Relaxed structures from a DFT study of Cu at the Σ5 (210)[001] symmetric tilt grain boundary in fcc Rh

They can include metastable forms and reference structures, such as a clean host or a free molecule. Learned potentials proposed many of the starting structures, and made any amorphous part.

A periodic cell (CuRh149), relaxed in r2SCAN with the first 25 atoms held:
150
Lattice="9.5015 -4.2492 0 0 8.4984 0 0 0 26.248" pbc="T T T"
Rh 6.651 -1.635 1.146
Rh 0.95 2.614 1.146
Rh 4.751 2.614 1.146
Rh 8.551 2.614 1.146
Rh 2.85 6.863 1.146
Rh 8.551 -3.368 1.787
Rh 2.85 0.881 1.787
Rh 6.651 0.881 1.787
Rh 0.95 5.13 1.787
Rh 4.751 5.13 1.787
Rh 8.551 -3.421 24.378
Rh 2.85 0.828 24.378
Rh 6.651 0.828 24.378
Rh 0.95 5.077 24.378
Rh 4.751 5.077 24.378
Rh 6.651 -1.704 25.025
Rh 0.95 2.545 25.025
Rh 4.751 2.545 25.025
Rh 8.551 2.545 25.025
Rh 2.85 6.794 25.025
Rh 0.95 0.021 26.214
Rh 4.751 0.021 26.214
Rh 8.551 0.021 26.214
Rh 2.85 4.27 26.214
Rh 6.651 4.27 26.214
Rh 4.751 -0.817 2.694
Rh 8.552 -0.817 2.694
Rh 2.85 3.432 2.695
Rh 6.651 3.432 2.695
Rh 0.95 7.68 2.696
Rh 6.651 -2.538 3.579
Rh 0.95 1.71 3.579
Rh 4.75 1.711 3.579
Rh 8.551 1.711 3.579
Rh 2.85 5.96 3.579
Rh 2.85 0.027 4.38
Rh 6.65 0.028 4.379
Rh 0.949 4.276 4.378
Rh 4.75 4.277 4.379
Rh 8.551 4.276 4.38
Rh 4.751 -1.677 5.25
Rh 8.551 -1.677 5.249
Rh 2.849 2.573 5.249
Rh 6.65 2.572 5.25
Rh 0.949 6.82 5.254
Rh 0.95 0.879 6.13
Rh 4.75 0.878 6.127
Rh 8.551 0.878 6.128
Rh 2.851 5.127 6.128
Rh 6.652 5.128 6.127
Rh 2.851 -0.811 6.915
Rh 6.651 -0.81 6.914
Rh 0.95 3.44 6.916
Rh 4.75 3.44 6.914
Rh 8.549 3.438 6.916
Rh 8.554 -2.507 7.799
Rh 2.849 1.742 7.799
Rh 6.647 1.741 7.803
Rh 0.95 5.99 7.798
Rh 4.755 5.99 7.803
Rh 0.95 0.037 8.669
Rh 4.748 0.037 8.662
Rh 8.552 0.04 8.668
Rh 2.85 4.289 8.668
Rh 6.653 4.286 8.662
Rh 6.653 -1.646 9.463
Rh 0.95 2.61 9.471
Rh 4.748 2.603 9.463
Rh 8.551 2.603 9.463
Rh 2.85 6.852 9.463
Rh 8.552 -3.372 10.355
Rh 2.849 0.877 10.355
Rh 6.648 0.872 10.352
Rh 0.95 5.137 10.373
Rh 4.753 5.121 10.352
Rh 8.55 -0.828 11.245
Rh 2.851 3.421 11.245
Rh 4.751 -0.826 11.255
Rh 6.65 3.424 11.254
Rh 0.95 7.668 11.262
Rh 6.648 -2.546 11.9
Rh 0.949 1.708 11.906
Rh 4.753 1.703 11.901
Rh 8.543 1.707 11.911
Rh 2.858 5.956 11.911
Rh 2.861 0 13.089
Rh 6.649 -0.018 13.09
Cu 0.951 4.226 13.084
Rh 4.754 4.231 13.091
Rh 8.543 4.25 13.089
Rh 6.649 -2.605 14.271
Rh 0.951 1.65 14.265
Rh 4.753 1.644 14.271
Rh 8.544 1.647 14.26
Rh 2.857 5.896 14.26
Rh 4.751 -0.875 14.911
Rh 8.552 -0.877 14.92
Rh 2.852 3.372 14.92
Rh 6.652 3.374 14.91
Rh 0.951 7.619 14.903
Rh 8.554 -3.424 15.811
Rh 2.849 0.825 15.812
Rh 6.649 0.818 15.814
Rh 0.95 5.085 15.796
Rh 4.753 5.067 15.814
Rh 6.653 -1.702 16.702
Rh 4.748 2.547 16.702
Rh 8.552 2.547 16.701
Rh 0.95 2.554 16.694
Rh 2.85 6.796 16.701
Rh 0.951 -0.02 17.497
Rh 4.75 -0.02 17.504
Rh 8.552 -0.016 17.498
Rh 2.851 4.233 17.498
Rh 6.654 4.229 17.504
Rh 8.553 -2.564 18.368
Rh 2.849 1.685 18.368
Rh 6.647 1.685 18.364
Rh 0.95 5.934 18.369
Rh 4.755 5.934 18.364
Rh 2.852 -0.869 19.25
Rh 0.95 3.381 19.248
Rh 8.55 3.38 19.25
Rh 6.651 -0.868 19.251
Rh 4.751 3.381 19.251
Rh 0.951 0.819 20.034
Rh 4.751 0.818 20.037
Rh 8.551 0.818 20.035
Rh 2.852 5.067 20.035
Rh 6.652 5.067 20.037
Rh 4.752 -1.735 20.918
Rh 8.552 -1.734 20.919
Rh 2.851 2.515 20.919
Rh 6.651 2.514 20.918
Rh 0.95 6.762 20.914
Rh 2.85 -0.033 21.787
Rh 6.651 -0.032 21.789
Rh 0.95 4.216 21.789
Rh 4.751 4.218 21.789
Rh 8.552 4.217 21.787
Rh 6.652 -2.598 22.584
Rh 0.951 1.651 22.584
Rh 4.751 1.651 22.584
Rh 8.552 1.652 22.584
Rh 2.851 5.901 22.584
Rh 4.751 -0.873 23.473
Rh 8.552 -0.872 23.473
Rh 2.85 3.377 23.473
Rh 6.651 3.376 23.473
Rh 0.951 7.625 23.471

A periodic cell (CuRh149), relaxed in r2SCAN with the first 25 atoms held:
150
Lattice="9.5015 -4.2492 0 0 8.4984 0 0 0 26.248" pbc="T T T"
Rh 6.651 -1.635 1.146
Rh 0.95 2.614 1.146
Rh 4.751 2.614 1.146
Rh 8.551 2.614 1.146
Rh 2.85 6.863 1.146
Rh 8.551 -3.368 1.787
Rh 2.85 0.881 1.787
Rh 6.651 0.881 1.787
Rh 0.95 5.13 1.787
Rh 4.751 5.13 1.787
Rh 8.551 -3.421 24.378
Rh 2.85 0.828 24.378
Rh 6.651 0.828 24.378
Rh 0.95 5.077 24.378
Rh 4.751 5.077 24.378
Rh 6.651 -1.704 25.025
Rh 0.95 2.545 25.025
Rh 4.751 2.545 25.025
Rh 8.551 2.545 25.025
Rh 2.85 6.794 25.025
Rh 0.95 0.021 26.214
Rh 4.751 0.021 26.214
Rh 8.551 0.021 26.214
Rh 2.85 4.27 26.214
Rh 6.651 4.27 26.214
Rh 4.751 -0.817 2.694
Rh 8.551 -0.817 2.695
Rh 2.851 3.431 2.695
Rh 6.651 3.432 2.695
Rh 0.95 7.681 2.694
Rh 6.651 -2.539 3.58
Rh 0.95 1.711 3.58
Rh 4.751 1.711 3.58
Rh 8.551 1.711 3.58
Rh 2.85 5.959 3.58
Rh 2.85 0.027 4.38
Rh 6.65 0.027 4.38
Rh 0.95 4.276 4.382
Rh 4.75 4.276 4.382
Rh 8.551 4.276 4.38
Rh 4.75 -1.677 5.25
Rh 0.95 6.821 5.25
Rh 8.551 -1.677 5.25
Rh 2.85 2.572 5.251
Rh 6.65 2.572 5.25
Rh 0.95 0.878 6.131
Rh 4.751 0.878 6.131
Rh 8.552 0.878 6.13
Rh 2.851 5.127 6.13
Rh 6.651 5.127 6.13
Rh 2.85 -0.81 6.916
Rh 6.651 -0.811 6.916
Rh 0.95 3.437 6.919
Rh 4.75 3.437 6.919
Rh 8.551 3.438 6.916
Rh 8.552 -2.509 7.801
Rh 2.851 1.74 7.803
Rh 6.651 1.74 7.801
Rh 0.951 5.991 7.799
Rh 4.751 5.99 7.799
Rh 0.951 0.039 8.671
Rh 4.75 0.039 8.67
Rh 8.551 0.038 8.669
Rh 2.85 4.286 8.671
Rh 6.652 4.287 8.669
Rh 6.653 -1.645 9.463
Rh 0.949 2.604 9.469
Rh 4.751 2.603 9.469
Rh 8.55 2.604 9.463
Rh 2.85 6.854 9.464
Rh 8.553 -3.371 10.359
Rh 2.85 0.875 10.365
Rh 6.648 0.879 10.358
Rh 0.949 5.128 10.352
Rh 4.751 5.128 10.353
Rh 4.755 -0.824 11.26
Rh 8.556 -0.824 11.264
Rh 2.85 3.423 11.265
Rh 6.646 3.426 11.263
Rh 0.946 7.675 11.26
Rh 6.65 -2.536 11.904
Rh 0.954 1.708 11.921
Rh 4.747 1.708 11.921
Rh 8.552 1.713 11.903
Rh 2.85 5.955 11.902
Rh 2.851 -0.039 13.09
Rh 6.662 -0.004 13.085
Rh 0.952 4.238 13.091
Rh 4.751 4.237 13.092
Rh 8.542 4.245 13.085
Rh 6.647 -2.603 14.274
Rh 0.987 1.621 14.293
Rh 4.711 1.621 14.293
Rh 8.553 1.647 14.273
Rh 2.849 5.879 14.275
Rh 4.74 -0.873 14.906
Rh 8.555 -0.882 14.899
Rh 2.85 3.364 14.918
Rh 6.648 3.367 14.9
Rh 0.962 7.627 14.907
Rh 8.562 -3.428 15.809
Cu 2.849 0.798 15.846
Rh 6.64 0.82 15.809
Rh 0.946 5.069 15.815
Rh 4.754 5.069 15.816
Rh 6.653 -1.705 16.701
Rh 0.953 2.543 16.702
Rh 4.748 2.543 16.702
Rh 8.549 2.544 16.701
Rh 2.85 6.799 16.694
Rh 0.951 -0.02 17.5
Rh 4.75 -0.02 17.499
Rh 8.551 -0.021 17.496
Rh 2.85 4.223 17.5
Rh 6.652 4.229 17.496
Rh 8.549 -2.57 18.367
Rh 2.85 1.693 18.367
Rh 6.654 1.679 18.367
Rh 0.951 5.931 18.366
Rh 4.75 5.931 18.366
Rh 2.85 -0.865 19.24
Rh 6.645 -0.869 19.245
Rh 8.557 3.38 19.245
Rh 0.948 3.378 19.251
Rh 4.752 3.377 19.251
Rh 0.95 0.821 20.033
Rh 4.752 0.82 20.032
Rh 8.551 0.818 20.036
Rh 2.85 5.067 20.033
Rh 6.651 5.067 20.037
Rh 4.748 -1.733 20.916
Rh 8.546 -1.733 20.912
Rh 2.851 2.516 20.921
Rh 6.657 2.517 20.912
Rh 0.953 6.765 20.916
Rh 2.85 -0.031 21.784
Rh 6.651 -0.031 21.788
Rh 0.948 4.218 21.788
Rh 4.753 4.218 21.788
Rh 8.551 4.218 21.788
Rh 6.651 -2.598 22.584
Rh 0.949 1.651 22.585
Rh 4.753 1.651 22.585
Rh 8.552 1.652 22.584
Rh 2.851 5.902 22.583
Rh 4.751 -0.872 23.473
Rh 8.551 -0.873 23.472
Rh 2.851 3.374 23.465
Rh 6.652 3.377 23.472
Rh 0.95 7.627 23.472

A slab (CuRh149, net moment 7.3 μB), relaxed in r2SCAN with the first 25 atoms held:
150
Lattice="9.5015 -4.2492 0 0 8.4984 0 0 0 37.74" pbc="T T F"
Rh 8.548 -3.457 17.471
Rh 2.847 0.792 17.471
Rh 6.647 0.792 17.471
Rh 0.946 5.041 17.471
Rh 4.747 5.041 17.471
Rh 6.647 -1.758 18.122
Rh 0.947 2.491 18.122
Rh 4.747 2.491 18.122
Rh 8.548 2.491 18.122
Rh 2.847 6.74 18.122
Rh 0.947 0.028 19.313
Rh 4.747 0.028 19.313
Rh 8.548 0.028 19.313
Rh 2.847 4.278 19.313
Rh 6.647 4.278 19.313
Rh 6.647 -1.56 20.485
Rh 0.947 2.688 20.485
Rh 4.747 2.688 20.485
Rh 8.548 2.688 20.485
Rh 2.847 6.938 20.485
Rh 8.548 -3.306 21.118
Rh 2.847 0.943 21.118
Rh 6.647 0.943 21.118
Rh 0.946 5.192 21.118
Rh 4.747 5.192 21.118
Rh 2.845 -0.076 6.494
Rh 6.646 -0.076 6.494
Rh 0.945 4.173 6.494
Rh 4.746 4.174 6.494
Rh 8.546 4.174 6.494
Rh 6.646 -2.635 7.256
Rh 0.945 1.614 7.256
Rh 4.745 1.614 7.256
Rh 8.546 1.614 7.256
Rh 2.845 5.863 7.256
Rh 4.745 -0.954 8.012
Rh 8.545 -0.954 8.012
Rh 2.844 3.295 8.012
Rh 6.645 3.295 8.012
Rh 0.944 7.544 8.012
Rh 8.546 -3.464 8.923
Rh 2.845 0.785 8.923
Rh 6.646 0.785 8.923
Rh 0.945 5.034 8.923
Rh 4.745 5.034 8.923
Rh 6.646 -1.754 9.776
Rh 0.945 2.495 9.776
Rh 4.746 2.495 9.776
Rh 8.546 2.495 9.776
Rh 2.845 6.744 9.776
Rh 0.945 -0.071 10.595
Rh 4.746 -0.071 10.595
Rh 8.547 -0.071 10.595
Rh 2.846 4.178 10.595
Rh 6.646 4.178 10.595
Rh 8.546 -2.624 11.459
Rh 2.845 1.626 11.459
Rh 6.646 1.626 11.459
Rh 0.945 5.875 11.459
Rh 4.746 5.875 11.459
Rh 2.846 -0.932 12.316
Rh 6.647 -0.931 12.316
Rh 0.946 3.318 12.316
Rh 4.747 3.318 12.316
Rh 8.547 3.318 12.316
Rh 0.946 0.76 13.127
Rh 4.746 0.76 13.127
Rh 8.547 0.76 13.127
Rh 2.846 5.009 13.127
Rh 6.647 5.01 13.127
Rh 4.747 -1.781 14.018
Rh 8.547 -1.781 14.018
Rh 2.846 2.468 14.018
Rh 6.647 2.468 14.018
Rh 0.946 6.717 14.018
Rh 2.847 -0.083 14.872
Rh 6.648 -0.083 14.872
Rh 0.947 4.167 14.872
Rh 4.748 4.167 14.872
Rh 8.548 4.167 14.872
Rh 6.647 -2.648 15.67
Rh 0.946 1.601 15.671
Rh 4.746 1.601 15.67
Rh 8.547 1.601 15.671
Rh 2.846 5.85 15.671
Rh 4.747 -0.912 16.567
Rh 8.548 -0.913 16.567
Rh 2.847 3.337 16.567
Rh 6.648 3.337 16.567
Rh 0.947 7.586 16.567
Rh 4.747 -0.756 22.037
Rh 8.549 -0.756 22.038
Rh 2.846 3.493 22.038
Rh 6.648 3.493 22.037
Rh 0.947 7.74 22.037
Rh 6.647 -2.473 22.909
Rh 0.947 1.774 22.907
Rh 4.747 1.776 22.91
Rh 8.549 1.775 22.91
Rh 2.846 6.024 22.91
Rh 2.847 0.091 23.712
Rh 6.649 0.089 23.711
Rh 0.947 4.336 23.723
Rh 4.747 4.339 23.711
Rh 8.548 4.34 23.711
Rh 4.747 -1.617 24.593
Rh 8.545 -1.618 24.594
Rh 2.849 2.631 24.594
Rh 6.647 2.632 24.593
Rh 0.946 6.882 24.595
Rh 4.747 0.938 25.449
Rh 6.648 5.187 25.449
Rh 0.947 0.939 25.453
Rh 8.545 0.938 25.455
Rh 2.85 5.187 25.455
Rh 2.845 -0.75 26.27
Rh 6.644 -0.749 26.276
Rh 0.946 3.5 26.265
Rh 4.749 3.5 26.276
Rh 8.548 3.499 26.27
Rh 8.548 -2.447 27.145
Rh 2.846 1.802 27.145
Rh 6.646 1.806 27.137
Rh 0.946 6.053 27.141
Rh 4.748 6.055 27.136
Rh 0.946 0.122 27.981
Rh 4.745 0.113 27.97
Rh 8.546 0.11 27.979
Rh 2.846 4.359 27.979
Rh 6.647 4.363 27.97
Rh 6.643 -1.599 28.816
Rh 0.946 2.673 28.799
Rh 4.75 2.65 28.815
Rh 8.547 2.659 28.812
Rh 2.847 6.909 28.812
Rh 8.555 -3.329 29.731
Rh 2.837 0.921 29.731
Rh 6.642 0.921 29.717
Rh 0.945 5.155 29.728
Rh 4.749 5.17 29.717
Rh 4.746 -0.765 30.489
Rh 8.533 -0.762 30.48
Rh 2.86 3.487 30.48
Rh 6.647 3.484 30.488
Rh 0.946 7.711 30.46
Rh 6.648 -2.466 31.239
Cu 0.945 1.788 31.184
Rh 4.745 1.783 31.239
Rh 8.539 1.789 31.243
Rh 2.855 6.038 31.242

A slab (CuRh150, net moment 5.8 μB), relaxed in r2SCAN with the first 25 atoms held:
151
Lattice="9.5015 -4.2492 0 0 8.4984 0 0 0 37.74" pbc="T T F"
Rh 8.548 -3.457 17.471
Rh 2.847 0.792 17.471
Rh 6.647 0.792 17.471
Rh 0.946 5.041 17.471
Rh 4.747 5.041 17.471
Rh 6.647 -1.758 18.122
Rh 0.947 2.491 18.122
Rh 4.747 2.491 18.122
Rh 8.548 2.491 18.122
Rh 2.847 6.74 18.122
Rh 0.947 0.028 19.313
Rh 4.747 0.028 19.313
Rh 8.548 0.028 19.313
Rh 2.847 4.278 19.313
Rh 6.647 4.278 19.313
Rh 6.647 -1.56 20.485
Rh 0.947 2.688 20.485
Rh 4.747 2.688 20.485
Rh 8.548 2.688 20.485
Rh 2.847 6.938 20.485
Rh 8.548 -3.306 21.118
Rh 2.847 0.943 21.118
Rh 6.647 0.943 21.118
Rh 0.946 5.192 21.118
Rh 4.747 5.192 21.118
Rh 2.845 -0.075 6.493
Rh 6.646 -0.075 6.493
Rh 0.945 4.174 6.493
Rh 4.746 4.174 6.493
Rh 8.546 4.174 6.493
Rh 6.646 -2.635 7.256
Rh 0.945 1.614 7.256
Rh 4.745 1.614 7.256
Rh 8.546 1.614 7.256
Rh 2.845 5.864 7.256
Rh 4.745 -0.954 8.012
Rh 8.545 -0.954 8.012
Rh 2.844 3.296 8.012
Rh 6.645 3.296 8.012
Rh 0.944 7.545 8.012
Rh 8.546 -3.464 8.923
Rh 2.845 0.786 8.923
Rh 6.646 0.786 8.923
Rh 0.945 5.035 8.923
Rh 4.745 5.035 8.923
Rh 6.646 -1.754 9.775
Rh 0.945 2.495 9.775
Rh 4.745 2.495 9.775
Rh 8.546 2.495 9.775
Rh 2.845 6.745 9.775
Rh 0.945 -0.07 10.595
Rh 4.746 -0.07 10.595
Rh 8.547 -0.07 10.595
Rh 2.846 4.179 10.595
Rh 6.646 4.179 10.595
Rh 8.546 -2.623 11.459
Rh 2.846 1.626 11.459
Rh 6.646 1.626 11.459
Rh 0.945 5.875 11.459
Rh 4.746 5.875 11.459
Rh 2.846 -0.931 12.316
Rh 6.647 -0.931 12.316
Rh 0.946 3.318 12.316
Rh 4.747 3.318 12.316
Rh 8.547 3.318 12.316
Rh 0.946 0.761 13.127
Rh 4.746 0.761 13.127
Rh 8.547 0.761 13.127
Rh 2.846 5.01 13.127
Rh 6.647 5.01 13.127
Rh 4.747 -1.781 14.018
Rh 8.547 -1.781 14.018
Rh 2.846 2.468 14.018
Rh 6.647 2.468 14.018
Rh 0.946 6.718 14.017
Rh 2.847 -0.082 14.872
Rh 6.648 -0.082 14.872
Rh 0.947 4.167 14.872
Rh 4.747 4.167 14.872
Rh 8.548 4.167 14.872
Rh 6.647 -2.648 15.67
Rh 0.946 1.601 15.671
Rh 4.747 1.601 15.67
Rh 8.547 1.602 15.671
Rh 2.846 5.851 15.671
Rh 4.747 -0.912 16.567
Rh 8.548 -0.912 16.567
Rh 2.847 3.337 16.567
Rh 6.648 3.337 16.567
Rh 0.947 7.586 16.567
Rh 4.747 -0.756 22.039
Rh 8.548 -0.758 22.038
Rh 2.847 3.491 22.038
Rh 6.648 3.492 22.038
Rh 0.947 7.745 22.03
Rh 6.648 -2.474 22.911
Rh 0.947 1.776 22.91
Rh 4.747 1.775 22.911
Rh 8.549 1.774 22.911
Rh 2.846 6.023 22.91
Rh 2.845 0.089 23.715
Rh 6.647 0.089 23.712
Rh 0.947 4.339 23.713
Rh 4.748 4.338 23.713
Rh 8.55 4.338 23.715
Rh 4.746 -1.618 24.594
Rh 8.547 -1.619 24.597
Rh 2.846 2.63 24.597
Rh 6.647 2.631 24.594
Rh 0.946 6.883 24.588
Rh 8.55 0.936 25.449
Rh 2.845 5.185 25.449
Rh 0.947 0.937 25.455
Rh 4.748 0.936 25.458
Rh 6.647 5.186 25.458
Rh 6.643 -0.755 26.272
Rh 2.844 -0.749 26.269
Rh 0.946 3.493 26.276
Rh 4.75 3.495 26.273
Rh 8.549 3.5 26.268
Rh 8.545 -2.446 27.146
Rh 2.848 1.803 27.146
Rh 6.651 1.801 27.139
Rh 0.946 6.055 27.136
Rh 4.743 6.051 27.139
Rh 0.945 0.115 27.987
Rh 4.748 0.113 27.984
Rh 8.541 0.111 27.973
Rh 2.851 4.36 27.973
Rh 6.644 4.362 27.983
Rh 6.645 -1.593 28.821
Rh 0.945 2.648 28.819
Rh 4.747 2.656 28.821
Rh 8.54 2.663 28.812
Rh 2.853 6.912 28.811
Rh 0.945 5.197 29.632
Rh 8.544 -3.328 29.736
Rh 2.847 0.921 29.736
Rh 6.654 0.928 29.734
Rh 4.737 5.177 29.734
Rh 4.74 -0.767 30.495
Rh 8.522 -0.767 30.509
Rh 2.87 3.482 30.509
Rh 6.652 3.482 30.494
Rh 0.946 7.742 30.493
Rh 6.637 -2.466 31.252
Rh 0.945 1.788 31.26
Rh 4.756 1.783 31.252
Rh 8.585 1.778 31.264
Rh 2.808 6.028 31.264
Cu 0.945 4.301 31.979

A slab (CuRh149, net moment 9.5 μB), relaxed in r2SCAN with the first 25 atoms held:
150
Lattice="9.5015 -4.2492 0 0 8.4984 0 0 0 37.74" pbc="T T F"
Rh 8.548 -3.457 17.471
Rh 2.847 0.792 17.471
Rh 6.647 0.792 17.471
Rh 0.946 5.041 17.471
Rh 4.747 5.041 17.471
Rh 6.647 -1.758 18.122
Rh 0.947 2.491 18.122
Rh 4.747 2.491 18.122
Rh 8.548 2.491 18.122
Rh 2.847 6.74 18.122
Rh 0.947 0.028 19.313
Rh 4.747 0.028 19.313
Rh 8.548 0.028 19.313
Rh 2.847 4.278 19.313
Rh 6.647 4.278 19.313
Rh 6.647 -1.56 20.485
Rh 0.947 2.688 20.485
Rh 4.747 2.688 20.485
Rh 8.548 2.688 20.485
Rh 2.847 6.938 20.485
Rh 8.548 -3.306 21.118
Rh 2.847 0.943 21.118
Rh 6.647 0.943 21.118
Rh 0.946 5.192 21.118
Rh 4.747 5.192 21.118
Rh 2.845 -0.076 6.494
Rh 6.646 -0.075 6.494
Rh 0.945 4.174 6.494
Rh 4.746 4.174 6.494
Rh 8.546 4.174 6.494
Rh 6.646 -2.635 7.256
Rh 0.945 1.614 7.256
Rh 4.745 1.614 7.256
Rh 8.546 1.614 7.256
Rh 2.845 5.863 7.256
Rh 4.745 -0.954 8.012
Rh 8.545 -0.954 8.012
Rh 2.845 3.295 8.012
Rh 6.645 3.295 8.012
Rh 0.944 7.544 8.012
Rh 8.546 -3.464 8.924
Rh 2.845 0.785 8.923
Rh 6.646 0.785 8.923
Rh 0.945 5.034 8.923
Rh 4.745 5.034 8.923
Rh 6.646 -1.754 9.776
Rh 0.945 2.495 9.776
Rh 4.745 2.495 9.776
Rh 8.546 2.495 9.776
Rh 2.845 6.744 9.776
Rh 0.945 -0.071 10.595
Rh 4.746 -0.071 10.595
Rh 8.547 -0.071 10.595
Rh 2.846 4.179 10.595
Rh 6.646 4.179 10.595
Rh 8.546 -2.624 11.459
Rh 2.845 1.626 11.459
Rh 6.646 1.626 11.459
Rh 0.945 5.875 11.459
Rh 4.746 5.875 11.459
Rh 2.846 -0.931 12.316
Rh 6.647 -0.931 12.316
Rh 0.946 3.318 12.316
Rh 4.747 3.318 12.316
Rh 8.547 3.318 12.316
Rh 0.946 0.76 13.127
Rh 4.746 0.76 13.127
Rh 8.547 0.76 13.127
Rh 2.846 5.01 13.127
Rh 6.647 5.01 13.127
Rh 4.747 -1.781 14.018
Rh 8.547 -1.781 14.018
Rh 2.846 2.468 14.018
Rh 6.647 2.468 14.018
Rh 0.946 6.717 14.018
Rh 2.847 -0.083 14.872
Rh 6.648 -0.082 14.872
Rh 0.947 4.167 14.872
Rh 4.748 4.167 14.872
Rh 8.548 4.167 14.872
Rh 6.647 -2.648 15.671
Rh 0.946 1.601 15.671
Rh 4.747 1.601 15.67
Rh 8.547 1.601 15.671
Rh 2.846 5.85 15.67
Rh 4.747 -0.912 16.567
Rh 8.548 -0.913 16.567
Rh 2.847 3.337 16.567
Rh 6.648 3.337 16.567
Rh 0.947 7.586 16.567
Rh 4.747 -0.756 22.037
Rh 8.548 -0.757 22.034
Rh 2.847 3.493 22.037
Rh 6.648 3.493 22.036
Rh 0.946 7.742 22.036
Rh 6.647 -2.472 22.911
Rh 0.947 1.777 22.911
Rh 4.747 1.776 22.909
Rh 8.548 1.774 22.915
Rh 2.847 6.025 22.909
Rh 2.848 0.091 23.71
Rh 6.647 0.091 23.711
Rh 0.948 4.34 23.711
Rh 4.747 4.34 23.71
Rh 8.548 4.342 23.712
Rh 4.747 -1.615 24.593
Rh 8.548 -1.615 24.595
Rh 2.846 2.635 24.593
Rh 6.644 2.633 24.593
Rh 0.948 6.883 24.594
Rh 8.548 0.94 25.446
Rh 0.947 0.939 25.453
Rh 4.744 0.938 25.461
Rh 2.85 5.187 25.46
Rh 6.648 5.188 25.453
Rh 2.844 -0.752 26.266
Rh 6.649 -0.75 26.272
Rh 0.943 3.499 26.272
Rh 4.749 3.497 26.266
Rh 8.547 3.499 26.268
Rh 8.547 -2.442 27.146
Rh 2.848 1.801 27.136
Rh 6.651 1.8 27.139
Rh 0.942 6.049 27.139
Rh 4.744 6.05 27.136
Rh 0.946 0.114 27.975
Rh 4.743 0.106 27.977
Rh 8.547 0.11 27.987
Rh 2.849 4.355 27.976
Rh 6.647 4.363 27.976
Rh 6.651 -1.588 28.816
Rh 0.942 2.661 28.816
Rh 4.754 2.652 28.812
Rh 8.547 2.658 28.815
Rh 2.838 6.901 28.812
Rh 8.547 -3.324 29.713
Rh 2.847 0.918 29.723
Rh 6.652 0.915 29.719
Rh 0.938 5.164 29.719
Rh 4.744 5.168 29.723
Rh 4.749 -0.767 30.478
Cu 8.546 -0.761 30.512
Rh 2.844 3.483 30.478
Rh 6.652 3.49 30.494
Rh 0.939 7.74 30.494
Rh 6.64 -2.468 31.235
Rh 0.953 1.783 31.235
Rh 4.748 1.797 31.249
Rh 8.548 1.803 31.248
Rh 2.845 6.046 31.249
